Relaxed structures: amorphous As23Ge18Se59

A learned potential made each cell by melting and quenching, and DFT then relaxed it at 0 K.

A cell of the glass, with its volume free (As22Ge18Se58), relaxed in r2SCAN+rVV10:
98
Lattice="14.1766 0 0 0 14.1766 0 0 0 14.1766" pbc="T T T"
Se 5.27 12.606 0.113
As 9.713 12.912 0.149
Se 0.107 3.673 0.195
Se 2.019 11.265 0.172
Ge 3.734 3.367 0.321
As 8.574 4.05 0.469
Se 10.297 5.678 0.638
Se 4.612 8.366 0.658
As 8.223 9.52 0.787
Ge 13.397 13.877 0.943
Se 11.522 1.153 1.283
Se 12.655 11.645 1.294
Se 5.679 2.732 1.515
As 6.559 5.009 1.639
As 1.842 3.695 1.903
Se 2.335 6.041 2.014
Se 8.481 12.387 2.009
Se 13.212 7.886 2.213
Se 1.04 0.249 2.316
Se 7.872 7.939 2.641
As 3.626 9.242 2.676
Se 5.146 11.077 3.056
As 14.048 11.165 3.215
Se 7.925 1.044 3.341
Se 10.608 10.262 3.344
As 11.893 2.069 3.453
Ge 0.568 6.652 3.52
Se 7.887 4.924 3.697
As 12.647 9.271 4.126
Ge 13.823 0.658 4.223
Se 4.687 7.883 4.423
Ge 9.039 8.877 4.451
Se 4.029 14.059 4.465
Ge 9.998 0.967 4.65
Se 13.95 4.713 4.644
Ge 7.467 2.872 4.83
Se 13.192 12.614 4.981
As 7.435 12.895 5.07
Ge 5.379 10.025 5.151
Se 1.211 7.927 5.417
As 2.674 12.328 5.427
As 9.914 12.755 5.356
Se 0.981 1.696 5.795
Se 10.307 7.421 5.84
Se 5.363 3.124 5.91
Se 7.631 10.313 6.009
Se 9.36 2.613 6.28
Ge 4.854 0.847 6.433
Ge 0.618 5.898 6.551
As 8.7 5.763 6.651
Se 4.142 11.089 6.892
Se 6.755 7.093 7.125
Se 6.899 13.979 7.111
As 1.471 13.745 7.191
Se 12.145 9.701 7.679
Se 9.991 13.063 7.733
As 12.278 13.766 7.662
Se 2.472 5.031 7.771
Se 12.5 3.74 8.037
Se 3.314 0.717 8.241
As 13.229 6.065 8.45
Ge 13.132 11.64 8.738
Se 9.388 5.573 9.009
Se 1.233 11.646 9.098
Se 1.428 8.277 9.167
Ge 7.761 7.25 9.285
As 1.252 5.901 9.682
Se 8.738 1.473 9.828
Ge 11.182 9.379 9.83
Se 5.469 3.289 9.856
Se 12.348 0.379 9.955
Se 8.773 9.304 10.001
Ge 12.815 2.716 10.126
Se 0.952 2.776 10.638
Se 5.737 7.067 10.578
Se 5.74 13.751 10.691
Se 11.808 11.466 10.779
As 0.308 9.099 11.149
As 6.754 1.763 11.203
Se 12.374 7.776 11.197
Se 3.953 10.302 11.525
As 10.212 0.914 11.606
Ge 5.856 4.913 11.573
Se 11.399 3.097 12.012
Se 8.093 4.369 12.251
Se 8.61 11.523 12.533
As 3.439 12.379 12.698
Ge 6.895 13.111 12.666
Se 13.964 14.062 12.836
Ge 0.91 2.004 12.89
Se 1.276 7.677 12.88
As 9.69 7.186 12.988
Se 4.096 5.298 13.13
Se 3.184 1.434 13.256
Ge 2.936 9.286 13.41
Se 8.304 0.752 13.582
Se 7.411 7.707 13.552
Se 10.503 9.151 14.121

A cell of the glass, with its volume free (As24Ge18Se60), relaxed in r2SCAN+rVV10:
102
Lattice="14.4422 0 0 0 14.4422 0 0 0 14.4422" pbc="T T T"
As 1.65 1.994 0
As 11.36 7.312 0.105
Se 9.678 5.612 0.553
Ge 10.702 13.855 0.59
Se 5.953 9.986 0.931
Se 3.728 6.57 0.966
Se 12.976 14.374 1.122
Se 9.759 1.503 1.286
As 6.927 7.963 1.772
Se 9.355 12.472 2.004
As 2.083 3.165 2.146
Ge 9.786 10.124 2.11
Se 5.906 13.478 2.241
Se 4.22 2.019 2.342
Se 14.212 6.844 2.308
Se 2.643 9.925 2.411
As 11.834 7.29 2.645
As 3.033 14.406 2.767
Ge 4.998 11.078 2.878
As 4.95 7.126 3.008
Se 12.479 3.447 3.229
Se 11.888 9.64 3.156
Se 0.964 1.337 3.251
Se 6.054 4.997 3.333
Ge 10.752 1.809 3.419
As 8.218 8.872 3.656
As 0.885 10.039 3.779
Ge 0.366 6.595 4.613
Se 6.537 10.245 4.611
Se 11.676 14.436 4.635
As 8.967 2.884 4.716
Se 2.113 4.952 4.716
Se 1.277 12.855 5.046
Se 7.849 0.834 5.175
As 3.049 0.061 5.258
Ge 12.416 3.959 5.545
Se 1.338 8.489 5.628
Se 8.245 6.268 5.713
Se 12.654 6.312 5.706
Se 9.591 11.667 5.738
Se 4.936 12.995 5.73
As 6.314 4.799 5.758
Ge 9.732 14.018 5.926
Se 10.439 3.137 6.632
Se 4.937 6.569 6.655
Se 14.19 3.061 6.849
As 2.849 5.401 7.013
Se 3.721 3.144 7.315
Ge 0.588 12.776 7.315
Se 13.816 10.751 7.419
As 7.842 11.695 7.36
As 7.728 9.231 7.693
As 9.477 6.164 7.794
As 12.017 12.346 7.806
Se 10.009 8.522 7.877
Ge 4.268 12.24 7.865
Se 4.203 9.847 8.036
Se 9.832 0.121 8.301
Se 13.465 14.246 8.267
Se 2.395 13.364 8.7
Se 7.212 3.626 8.843
Ge 13.738 4.118 8.926
Se 13.105 6.411 8.85
As 4.865 3.628 9.435
As 9.058 12.56 9.428
As 7.644 5.928 9.535
Se 5.735 12.621 9.724
Se 1.395 8.296 9.783
Se 11.106 11.396 9.825
Se 4.855 1.279 10.061
Se 7.499 9.248 10.105
Ge 5.38 10.283 10.073
Se 1.311 3.973 10.174
Se 12.318 2.876 10.428
As 14.166 6.93 10.961
Se 9.473 5.567 11.092
Se 0.584 11.615 11.17
Se 1.061 0.554 11.417
Se 12.487 8.631 11.36
Ge 14.369 2.629 11.575
Se 3.685 6.246 11.679
Ge 2.672 8.367 11.76
As 8.153 13.966 11.893
Se 4.201 10.13 12.105
As 13.768 13.456 12.091
Ge 4.604 1.288 12.44
Ge 14.016 9.98 12.567
Se 10.422 14.061 12.641
Se 6.924 7.864 12.966
Se 3.349 3.154 13.132
Ge 8.274 5.9 13.105
Se 7.362 12.027 13.113
Se 3.734 13.679 13.26
Ge 5.166 6.358 13.524
Se 6.765 1.136 13.646
Se 6.489 4.384 13.55
Se 1.209 8.587 13.62
Se 14.271 3.429 13.797
Se 10.041 9.285 14.302
Se 12.911 11.076 14.346
Ge 5.867 13.453 14.346
As 0.051 12.913 14.405

A cell of the glass, with its volume free (As22Ge18Se58), relaxed in r2SCAN+rVV10:
98
Lattice="14.2942 0 0 0 14.2942 0 0 0 14.2942" pbc="T T T"
Se 0.186 8.174 0.178
Se 1.321 12.722 0.186
As 12.734 5.497 0.425
Se 7.305 9.142 0.524
Se 7.373 5.336 0.551
Se 10.828 7.04 0.614
Se 11.612 3.383 0.727
Se 3.934 8.292 0.735
Se 8.576 12.751 0.783
As 4.806 13.885 0.9
As 1.125 3.754 1.545
Ge 7.33 11.105 1.881
Se 11.443 11.693 1.937
Se 2.594 5.593 2.068
Se 2.647 2.017 2.16
Se 5.072 11.787 2.157
Ge 0.808 7.155 2.279
As 4.811 3.109 2.399
Ge 0.519 12.713 2.433
Se 5.95 1.001 2.485
As 8.016 6.701 2.46
As 13.425 10.671 2.759
Se 13.581 0.428 2.871
As 13.017 5.927 2.903
Se 9.769 1.027 3.046
Ge 11.487 13.692 3.25
Se 5.764 6.792 3.326
Se 13.992 3.857 3.54
Se 1.846 8.867 3.549
Se 8.553 10.399 3.79
As 8.64 4.92 4.155
Se 2.197 12.692 4.174
Se 5.266 3.284 4.79
Ge 9.164 0.228 5.22
As 6.408 5.383 5.171
Se 13.164 10.637 5.208
Se 9.701 6.79 5.273
Ge 0.412 8.845 5.45
Se 4.94 10.507 5.494
Ge 7.191 11.243 5.51
Se 11.056 13.114 5.534
Se 7.005 13.604 5.599
As 0.816 13.861 5.747
Se 2.379 1.459 5.784
Se 13.525 6.818 5.916
As 11.506 2.276 6.419
As 0.81 3.029 6.528
Se 9.146 1.992 6.795
Se 2.465 4.752 6.764
Se 1.91 8.73 7.306
Ge 10.126 5.853 7.407
As 5.627 9.175 7.387
Ge 1.01 6.531 7.472
Se 7.882 10.085 7.454
Se 1.678 12.531 7.563
Se 11.823 4.255 7.727
Se 7.944 5.361 8.265
As 12.163 0.769 8.386
Se 11.263 7.549 8.637
Se 10.149 12.749 8.625
Se 0.131 1.818 8.841
As 12.205 11.509 8.916
Se 4.564 10.52 9.109
Se 4.081 6.656 9.191
Ge 0.946 13.84 9.404
Se 6.333 1.158 9.59
Se 0.323 6.06 9.697
Se 3.118 3.186 9.863
As 7.152 13.204 9.903
Se 11.114 1.707 10.222
As 8.634 4.571 10.41
As 10.68 10.253 10.429
Ge 2.488 5.389 10.464
Ge 4.126 8.659 10.489
Se 13.472 12.794 10.639
Se 2.9 13.917 10.747
As 9.571 13.721 10.813
Ge 11.35 6.904 10.945
Se 12.117 4.644 11.376
Se 6.486 4.499 11.464
Se 8.965 6.822 11.532
Se 2.152 9.304 11.617
Ge 2.565 1.749 11.736
Ge 6.323 2.133 11.728
Se 12.219 8.92 11.793
Se 6.035 12.389 11.85
Se 5.88 8.158 11.964
Se 10.312 11.81 12.185
Se 2.631 5.48 12.818
As 10.534 3.577 12.888
Se 0.569 1.93 13.064
Se 8.019 1.279 13.161
Se 4.456 2.021 13.218
As 13.99 14.038 13.302
Ge 2.275 7.78 13.42
Ge 9.393 5.634 13.672
As 5.285 9.76 13.66
Ge 6.811 13.603 13.753

A cell of the glass, with its volume free (As24Ge18Se60), relaxed in r2SCAN+rVV10:
102
Lattice="14.5626 0 0 0 14.5626 0 0 0 14.5626" pbc="T T T"
As 6.167 2.149 0.134
As 0.634 8.039 0.126
Se 9.287 8.945 0.127
Ge 12.388 0.658 0.177
Se 2.738 9.274 0.402
Se 2.647 2.741 0.545
Se 6.079 10.951 0.605
Se 13.574 2.584 0.897
Ge 9.231 3.917 0.89
Se 6.183 14.399 0.898
As 10.844 12.208 1.007
Ge 9.586 6.865 1.187
As 1.941 4.748 1.692
Se 7.677 5.547 1.695
Se 4.147 5.773 1.664
Ge 7.949 10.02 1.798
Se 10.834 14.471 1.816
Se 14.343 7.558 2.303
Se 10.316 3.018 2.796
Se 9.238 11.75 2.767
Se 10.788 7.27 3.157
Se 13.951 11.182 3.282
Se 2.762 12.671 3.378
Se 7.073 8.594 3.456
Se 5.961 3.156 3.708
Ge 4.393 4.914 3.838
As 0.538 9.169 3.926
Se 2.165 4.078 4.04
Ge 10.954 5.03 3.962
Se 6.372 12.432 4.154
Se 13.229 4.624 4.354
Ge 0.878 12.339 4.777
Ge 6.592 10.282 5.106
Ge 4.204 12.266 5.197
Se 7.492 0.974 5.572
Se 4.957 6.391 5.576
Se 0.059 14.34 5.78
Se 9.619 5.21 5.924
Se 11.664 11.539 5.943
As 13.748 8.519 5.969
As 11.297 9.157 6.008
Se 4.406 10.007 5.963
Se 3.741 1.409 6.064
As 5.843 2.636 6.061
As 9.373 12.292 6.073
As 13.872 6.074 6.173
As 2.552 6.55 6.168
Se 1.406 11.039 6.636
As 10.034 2.985 6.777
Se 8.243 10.304 6.865
Ge 3.985 13.845 7.074
Se 2.499 4.504 7.461
Se 12.232 3.268 7.695
Ge 7.593 0.172 7.79
As 14.476 13.087 7.874
As 12.164 5.661 8.019
Se 9.681 13.668 8.044
Se 2.634 7.886 8.186
Se 11.91 8.813 8.345
Se 5.882 13.219 8.392
As 8.435 3.805 8.612
Ge 2.161 13.72 8.768
As 0.398 2.194 8.864
Se 13.276 0.455 9.067
Se 8.189 7.352 9.145
Se 7.306 1.837 9.42
Se 5.198 5.488 9.485
As 2.758 5.842 9.451
Se 13.903 5.742 9.749
Ge 10.021 8.721 9.794
Se 2.207 1.176 10.089
Se 13.638 10.914 10.338
Se 2.972 12 10.262
Se 10.02 4.06 10.382
Se 9.242 10.883 10.429
As 13.703 3.513 10.668
As 12.062 12.675 10.741
Ge 9.038 6.118 11.019
Se 1.415 8.582 11.412
Ge 5.513 6.588 11.534
Se 5.243 9.013 11.589
Se 10.798 7.565 11.721
Se 6.32 12.619 11.816
As 13.499 14.311 11.9
As 1.683 12.763 12.122
Se 0.844 4.036 12.326
Ge 0.44 10.58 12.292
As 10.819 11.145 12.258
Se 11.51 1.061 12.55
Se 5.118 1.595 12.578
Se 7.399 5.835 12.707
Ge 3.291 8.384 12.844
Se 3.654 6.042 12.906
As 7.254 10.846 13.087
Ge 5.112 13.935 13.409
Se 9.336 12.582 13.579
As 0.744 2.111 13.795
Se 8.49 2.279 13.95
Se 3.141 12.802 14.05
Se 13.728 9.886 14.19
Se 10.771 5.375 14.325
Se 13.699 13.325 14.288

A cell of the glass, with its volume free (As22Ge18Se58), relaxed in r2SCAN+rVV10:
98
Lattice="14.4788 0 0 0 14.4788 0 0 0 14.4788" pbc="T T T"
As 5.163 12.6 0.049
Se 8.638 4.721 0.155
As 10.632 1.363 0.467
Se 3.13 3.508 0.472
As 12.505 14.101 0.715
Ge 3.333 5.87 0.757
Se 1.978 12.442 0.941
Ge 6.505 4.343 1.114
Se 12.107 8.817 1.336
Se 5.516 6.492 1.369
As 13.412 10.836 1.39
Se 5.373 14.401 1.73
Se 8.864 0.48 1.825
Se 7.553 9.92 1.774
Se 11.543 12.273 1.938
Se 1.585 6.624 2.224
Se 12.943 1.256 2.43
Se 3.863 9.263 2.462
Ge 3.215 13.848 2.47
Ge 2.168 10.906 2.788
As 5.604 10.957 2.817
Se 2.123 1.383 2.851
Se 10.669 3.864 3.212
Ge 8.819 2.363 3.308
Se 6.671 3.4 3.275
Se 0.018 10.2 3.494
As 0.167 0.325 3.8
Se 14.175 3.919 3.76
Ge 8.136 9.27 3.996
Se 8.127 6.919 4.229
Se 3.157 12.397 4.372
Se 3.429 4.393 4.451
As 2.498 6.606 4.477
Se 12.841 7.219 5.005
Se 10.239 9.778 4.966
Se 7.532 12.595 5.129
Ge 0.245 5.768 5.178
As 6.338 10.491 5.18
As 0.243 2.263 5.383
As 6.024 6.998 5.409
Ge 10.883 3.216 5.516
Se 9.001 1.739 5.591
Se 11.247 13.411 5.764
As 5.418 1.987 6.068
Ge 9.565 11.769 6.056
As 3.317 9.364 6.419
Se 12.613 1.892 6.48
As 6.612 4.861 6.495
Se 3.871 0.192 6.646
Se 0.377 12.985 6.62
As 4.244 4.076 6.712
Se 10.447 4.978 7.046
Se 1.003 9.324 7.208
As 12.367 6.461 7.264
Ge 12.681 12.551 7.44
Se 14.434 5.175 7.467
As 6.437 8.002 7.695
Se 3.846 11.35 7.729
Se 12.375 10.211 7.786
Se 4.05 7.683 7.975
Ge 1.525 11.476 8.072
Se 6.52 2.03 8.226
Se 8.956 11.716 8.345
Se 6.86 5.847 8.688
Ge 4.736 0.558 8.793
Se 1.179 1.28 8.844
Se 9.862 8.307 9.373
As 10.732 10.564 9.535
Se 12.291 13.747 9.467
Se 5.704 13.194 9.91
Se 12.287 2.781 10.036
Se 3.078 1.712 10.139
Se 0.504 7.728 10.18
Ge 0.063 14.089 10.167
Se 1.29 12.055 10.367
Se 9.364 4.523 10.884
Se 1.219 4.239 11.453
As 14.028 5.987 11.572
Ge 9.332 8.185 11.685
Ge 13.924 2.722 11.754
As 5.729 0.07 11.9
Ge 10.853 2.979 11.92
Se 7.146 7.342 11.995
Se 5.565 4.13 12.092
As 0.721 9.174 12.114
Se 13.101 10.394 12.286
Se 0.025 0.488 12.373
Ge 7.702 5.084 12.479
Se 9.749 1.021 12.716
Se 11.028 6.95 12.817
Se 9.515 10.235 12.898
Se 3.715 13.693 12.966
Se 2.826 6.991 13.207
Se 7.133 13.097 13.2
Se 12.54 3.565 13.545
Ge 11.544 9.137 13.548
As 0.459 7.182 13.601
As 5.248 2.823 14.112

A cell of the glass, with its volume free (As24Ge18Se60), relaxed in r2SCAN+rVV10:
102
Lattice="14.3822 0 0 0 14.3822 0 0 0 14.3822" pbc="T T T"
Se 3.289 8.738 0.247
Ge 13.311 6.965 0.374
As 8.464 7.69 0.504
As 2.194 13.726 0.596
Se 14.109 9.593 1.14
Se 9.228 10.609 1.332
As 11.191 11.964 1.252
Se 10.634 14.287 1.278
Se 1.297 6.193 1.524
Se 6.923 13.299 1.72
Se 8.499 2.402 1.824
Se 0.137 13.29 1.815
As 1.779 8.544 2.133
Se 13.471 2.549 2.195
Se 5.89 10.138 2.154
Se 6.02 6.372 2.584
As 8.705 0.219 2.739
Ge 9.39 7.524 2.848
As 6.464 2.964 2.968
As 7.698 11.451 3.075
Ge 12.919 9.695 3.233
Ge 0.266 0.779 3.308
Se 11.725 7.649 3.298
Se 9.522 5.202 3.424
Se 2.797 11.485 3.437
Se 11.891 11.795 3.562
Se 2.619 0.859 3.75
Ge 6.115 8.424 3.788
As 7.262 5.038 4.23
Se 1.401 3.948 4.599
Se 6.136 1.294 4.67
Se 8.289 8.605 4.723
Se 0.011 9.355 5.034
As 0.915 11.631 5.018
As 13.313 0.536 5.433
Ge 4.003 10.891 5.384
Se 4.46 8.562 5.483
Se 12.831 2.912 5.633
Se 9.285 2.825 5.703
Se 9.164 13.401 5.652
Ge 2.204 2.028 5.798
As 1.97 5.905 5.841
Se 5.953 12.167 5.79
Se 4.346 5.371 5.863
Ge 7.947 0.985 6.226
Se 12.454 6.045 6.203
As 10.568 10.542 6.477
Se 0.724 0.592 6.991
Se 2.293 11.286 6.97
As 11.12 2.587 7.251
Se 3.921 1.964 7.415
As 6.929 10.645 7.426
Se 12.408 11.662 7.622
As 10.827 5.059 7.711
As 8.995 12.068 7.722
Se 6.843 4.447 7.876
As 4.415 4.309 7.998
Se 10.541 8.647 7.978
Se 1.441 5.138 8.063
Ge 13.751 6.321 8.163
Se 7.294 0.56 8.479
Se 0.129 8.472 8.717
Se 5.4 7.692 8.896
Ge 12.461 9.666 8.955
Ge 6.986 2.703 9.456
Se 6.176 11.443 9.584
Se 12.247 5.345 9.691
Se 13.582 13.459 10.153
Se 1.068 2.695 10.26
Se 3.002 14.031 10.294
Ge 4.991 9.505 10.369
Ge 9.812 11.014 10.368
Se 8.567 7.141 10.539
Se 4.963 2.742 10.716
Se 2.71 10.083 10.658
As 6.23 6.542 10.895
Se 10.131 13.616 11.011
Se 8.566 2.945 11.243
Se 11.973 10.042 11.206
As 0.746 4.684 11.391
Ge 0.923 0.446 11.515
Ge 3.107 12.205 11.703
As 6.397 13.839 11.986
As 12.314 13.26 12.124
As 9.899 6.047 12.225
Se 2.978 5.203 12.448
Se 5.661 8.385 12.365
Se 8.557 10.685 12.439
Ge 6.523 2.956 12.507
Se 0.074 7.766 12.647
Se 12.424 1.288 12.76
Se 5.121 12.097 13.032
As 8.615 12.995 12.951
Se 1.297 12.233 13.29
Se 13.68 4.394 13.402
Ge 2.011 6.94 13.689
Se 10.58 7.908 13.705
Se 6.158 1.043 13.817
Se 6.317 4.917 13.839
Se 1.981 1.633 14.167
Ge 14.036 2.178 14.295
As 8.682 5.289 14.301
